Relaxed surfaces of ThSc14N15 (I4/m)

Miller indices refer to the conventional cell with roughly a = 7.2 Å, c = 13.6 Å. A slab's termination, or an adsorbate's site, needn't be the most stable one. Unless it was free, the lattice is the bulk crystal's, which may come from another functional.

A (001) slab with N5Sc4Th beyond the crystal's formula (N35Sc32Th3), relaxed in r2SCAN:
70
Lattice="7.2145 0 0 0 7.2145 0 0 0 29.2953" pbc="T T F"
Th 0 0 7.531
N 4.999 0.749 7.884
N 0.749 2.215 7.884
N 3.607 3.607 7.927
N 6.465 4.999 7.884
N 2.215 6.465 7.884
Sc 2.964 1.481 7.987
Sc 5.734 2.964 7.987
Sc 1.481 4.251 7.987
Sc 4.251 5.734 7.987
N 0 0 10.011
Sc 5.064 0.721 10.132
N 2.889 1.435 10.101
Sc 0.721 2.15 10.132
N 5.779 2.889 10.101
N 1.435 4.326 10.101
Sc 6.493 5.064 10.132
N 4.326 5.779 10.101
Sc 2.15 6.493 10.132
Sc 3.607 3.607 10.157
N 5.062 0.716 12.35
Sc 2.865 1.396 12.341
N 0.716 2.153 12.35
Sc 5.819 2.865 12.341
N 3.607 3.607 12.278
Sc 1.396 4.35 12.341
N 6.499 5.062 12.35
Sc 4.35 5.819 12.341
N 2.153 6.499 12.35
Sc 0 0 12.381
N 0 0 14.648
Sc 5.081 0.68 14.648
N 2.853 1.349 14.648
Sc 0.68 2.134 14.648
N 5.866 2.853 14.648
Th 3.607 3.607 14.648
N 1.349 4.362 14.648
Sc 6.535 5.081 14.648
N 4.362 5.866 14.648
Sc 2.134 6.535 14.648
Sc 0 0 16.914
N 5.062 0.716 16.946
N 0.716 2.153 16.946
N 6.499 5.062 16.946
N 2.153 6.499 16.946
Sc 2.865 1.396 16.955
Sc 5.819 2.865 16.955
N 3.607 3.607 17.017
Sc 1.396 4.35 16.955
Sc 4.35 5.819 16.955
Sc 3.607 3.607 19.138
Sc 5.064 0.721 19.164
N 2.889 1.435 19.194
Sc 0.721 2.15 19.164
N 5.779 2.889 19.194
N 1.435 4.326 19.194
Sc 6.493 5.064 19.164
N 4.326 5.779 19.194
Sc 2.15 6.493 19.164
N 0 0 19.284
Sc 2.964 1.481 21.308
Sc 5.734 2.964 21.308
Sc 1.481 4.251 21.308
Sc 4.251 5.734 21.308
N 4.999 0.749 21.411
N 0.749 2.215 21.411
N 3.607 3.607 21.368
N 6.465 4.999 21.411
N 2.215 6.465 21.411
Th 0 0 21.764

A (001) slab with N8Sc8Th2 beyond the crystal's formula (N68Sc64Th6), relaxed in r2SCAN:
138
Lattice="7.2145 0 0 0 14.429 0 0 0 29.2953" pbc="T T F"
Th 0 0 7.354
Th 0 7.214 7.529
N 5.032 0.728 7.883
N 0.748 2.171 7.886
N 3.605 3.595 7.918
N 6.473 4.988 7.873
N 2.216 6.451 7.874
N 4.999 7.978 7.874
N 0.741 9.441 7.873
N 3.609 10.834 7.918
N 6.466 12.258 7.886
N 2.182 13.701 7.883
Sc 2.945 1.475 7.976
Sc 5.738 2.948 7.986
Sc 1.486 4.256 7.965
Sc 4.254 5.728 7.976
Sc 2.961 8.701 7.976
Sc 5.729 10.173 7.965
Sc 1.476 11.481 7.986
Sc 4.269 12.954 7.976
N 0 7.214 10.002
Sc 4.985 0.76 10.134
N 2.889 1.419 10.096
Sc 0.75 2.242 10.131
N 5.789 2.863 10.095
N 1.434 4.307 10.091
Sc 6.491 5.076 10.126
N 4.329 5.775 10.09
Sc 2.155 6.498 10.123
Sc 5.06 7.931 10.123
N 2.886 8.654 10.09
Sc 0.723 9.353 10.126
N 5.78 10.122 10.091
N 1.425 11.566 10.095
Sc 6.465 12.187 10.131
N 4.325 13.01 10.096
Sc 2.23 13.669 10.134
Sc 3.615 3.627 10.153
Sc 3.6 10.802 10.153
N 5.072 0.713 12.341
N 0.716 2.141 12.339
Sc 5.821 2.857 12.342
N 3.608 3.605 12.272
Sc 1.401 4.362 12.35
N 6.5 5.06 12.344
Sc 4.351 5.816 12.338
N 2.153 6.496 12.343
N 5.062 7.933 12.343
Sc 2.864 8.613 12.338
N 0.715 9.369 12.344
Sc 5.813 10.067 12.35
N 3.607 10.824 12.272
Sc 1.393 11.572 12.342
N 6.498 12.288 12.339
N 2.143 13.716 12.341
Sc 2.845 1.396 12.353
Sc 0 7.214 12.371
Sc 4.37 13.033 12.353
Sc 0 0 12.494
N 2.855 1.346 14.65
Th 3.607 3.607 14.648
N 1.346 4.36 14.644
Sc 6.53 5.068 14.628
N 4.36 5.868 14.646
Sc 2.146 6.531 14.63
N 0 7.214 14.642
Sc 5.068 7.898 14.63
N 2.855 8.561 14.646
Sc 0.684 9.36 14.628
N 5.868 10.069 14.644
Th 3.607 10.822 14.648
N 4.36 13.083 14.65
N 0 0 14.653
Sc 5.068 0.684 14.666
Sc 0.684 2.146 14.668
N 5.868 2.855 14.651
N 1.346 11.574 14.651
Sc 6.53 12.283 14.668
Sc 2.146 13.745 14.666
Sc 0 7.214 16.801
Sc 0 0 16.925
Sc 5.813 2.852 16.946
Sc 4.37 5.819 16.942
Sc 2.845 8.61 16.942
Sc 1.401 11.577 16.946
N 5.062 0.719 16.953
Sc 2.864 1.399 16.958
N 0.715 2.154 16.951
N 3.607 3.61 17.023
Sc 1.393 4.358 16.954
N 6.498 5.074 16.956
N 2.143 6.501 16.954
N 5.072 7.927 16.954
N 0.716 9.355 16.956
Sc 5.821 10.071 16.954
N 3.608 10.819 17.023
N 6.5 12.275 16.951
Sc 4.351 13.03 16.958
N 2.153 13.71 16.953
Sc 3.6 3.587 19.142
Sc 3.615 10.842 19.142
Sc 5.06 0.716 19.172
N 2.886 1.44 19.205
Sc 0.723 2.139 19.17
N 5.78 2.907 19.205
N 1.425 4.351 19.2
Sc 6.465 4.972 19.164
N 4.325 5.795 19.2
Sc 2.23 6.455 19.162
Sc 4.985 7.974 19.162
N 2.889 8.634 19.2
Sc 0.75 9.457 19.164
N 5.789 10.078 19.2
N 1.434 11.522 19.205
Sc 6.491 12.29 19.17
N 4.329 12.989 19.205
Sc 2.155 13.713 19.172
N 0 0 19.294
Sc 2.961 1.486 21.319
Sc 5.729 2.958 21.33
Sc 1.476 4.266 21.309
Sc 4.269 5.739 21.32
Sc 2.945 8.69 21.32
Sc 5.738 10.163 21.309
Sc 1.486 11.471 21.33
Sc 4.254 12.943 21.319
N 4.999 0.764 21.421
N 0.741 2.227 21.422
N 3.609 3.619 21.378
N 6.466 5.043 21.409
N 2.182 6.486 21.412
N 5.032 7.943 21.412
N 0.748 9.386 21.409
N 3.605 10.81 21.378
N 6.473 12.202 21.422
N 2.216 13.665 21.421
Th 0 0 21.766
Th 0 7.214 21.942

A (001) slab with N8Sc8Th2 beyond the crystal's formula (N68Sc64Th6), relaxed in r2SCAN:
138
Lattice="7.2145 0 0 0 14.429 0 0 0 29.2953" pbc="T T F"
Th 7.211 7.206 7.535
Th 7.161 0.035 7.558
N 5.005 0.744 7.856
N 0.759 2.207 7.863
N 3.62 3.616 7.926
N 6.478 5 7.888
N 2.217 6.464 7.886
N 4.995 7.966 7.888
N 0.738 9.423 7.889
N 3.59 10.827 7.917
N 6.425 12.23 7.865
Sc 2.991 1.601 7.959
Sc 5.756 2.991 7.994
Sc 1.476 4.285 8
Sc 4.257 5.749 7.998
Sc 2.96 8.664 7.999
Sc 5.711 10.138 8
Sc 1.44 11.369 7.963
Sc 4.323 12.883 7.976
N 7.213 7.214 10.015
N 0.013 14.425 9.97
Sc 5.048 0.726 10.128
N 2.892 1.431 10.075
Sc 0.733 2.156 10.135
N 5.785 2.889 10.097
N 1.438 4.328 10.103
Sc 6.496 5.07 10.148
N 4.329 5.78 10.107
Sc 2.15 6.494 10.149
Sc 5.061 7.931 10.15
N 2.882 8.646 10.105
N 5.774 10.099 10.1
N 1.428 11.547 10.075
Sc 6.502 12.267 10.138
N 4.314 12.994 10.076
Sc 3.616 3.627 10.169
Sc 0.712 9.346 10.151
Sc 3.591 10.816 10.156
Sc 2.16 13.704 10.202
N 5.064 0.714 12.339
Sc 2.87 1.407 12.347
N 0.718 2.15 12.343
Sc 5.822 2.864 12.342
N 3.608 3.601 12.277
Sc 5.812 10.077 12.347
N 3.603 10.825 12.274
N 6.496 12.277 12.342
Sc 4.36 13.028 12.346
N 2.153 13.713 12.334
Sc 7.208 0.004 12.389
Sc 1.396 4.351 12.35
N 6.499 5.061 12.354
Sc 4.35 5.82 12.355
N 2.153 6.498 12.356
Sc 7.213 7.213 12.395
N 5.06 7.931 12.357
Sc 2.864 8.609 12.352
N 0.714 9.369 12.352
Sc 1.391 11.553 12.351
N 0.001 0 14.641
Sc 5.081 0.682 14.643
N 2.853 1.347 14.64
Sc 0.682 2.135 14.645
N 5.866 2.853 14.646
Th 3.607 3.607 14.648
N 1.348 4.362 14.649
Th 3.607 10.822 14.648
N 1.348 11.576 14.642
Sc 6.534 12.294 14.645
N 4.362 13.081 14.64
Sc 2.135 13.748 14.645
Sc 6.533 5.08 14.651
N 4.362 5.867 14.655
Sc 2.134 6.533 14.653
N -0.001 7.214 14.654
Sc 5.08 7.896 14.651
N 2.852 8.563 14.655
Sc 0.68 9.349 14.65
N 5.867 10.068 14.653
Sc 0.001 0.001 16.9
N 5.061 0.717 16.939
Sc 2.864 1.394 16.94
N 0.715 2.153 16.941
Sc 5.818 2.864 16.945
Sc 4.345 5.808 16.949
Sc 0.007 7.211 16.906
Sc 2.855 8.615 16.949
Sc 5.824 10.091 16.944
Sc 1.402 11.566 16.948
N 6.501 12.275 16.943
Sc 4.351 13.034 16.944
N 2.155 13.712 16.939
N 3.607 3.614 17.018
Sc 1.393 4.35 16.953
N 6.497 5.064 16.952
N 2.15 6.501 16.957
N 5.062 7.93 16.962
N 0.718 9.366 16.954
N 3.611 10.819 17.021
Sc 5.064 0.72 19.147
Sc 0.719 2.144 19.147
Sc 3.598 3.588 19.126
Sc 5.054 7.94 19.094
Sc 3.623 10.827 19.139
Sc 6.503 12.297 19.144
Sc 2.154 13.712 19.146
N 2.886 1.434 19.188
N 5.777 2.887 19.193
N 1.43 4.325 19.198
Sc 6.481 5.059 19.161
N 4.323 5.784 19.221
Sc 2.167 6.489 19.167
N 2.901 8.649 19.219
Sc 0.712 9.376 19.158
N 5.787 10.096 19.22
N 1.441 11.544 19.196
N 4.332 12.998 19.19
N 0.001 0 19.281
N 7.202 7.219 19.325
Sc 2.958 1.466 21.297
Sc 5.738 2.93 21.295
Sc 1.458 4.223 21.302
Sc 4.224 5.614 21.336
Sc 2.892 8.761 21.319
Sc 5.774 10.274 21.332
Sc 1.504 11.506 21.296
Sc 4.255 12.979 21.296
N 4.998 0.75 21.409
N 0.736 2.215 21.407
N 3.594 3.599 21.369
N 6.456 5.008 21.432
N 2.209 6.471 21.44
N 0.79 9.414 21.43
N 3.624 10.817 21.379
N 6.477 12.221 21.406
N 2.22 13.678 21.408
Th 0.053 7.179 21.738
Th 0.004 0.009 21.76
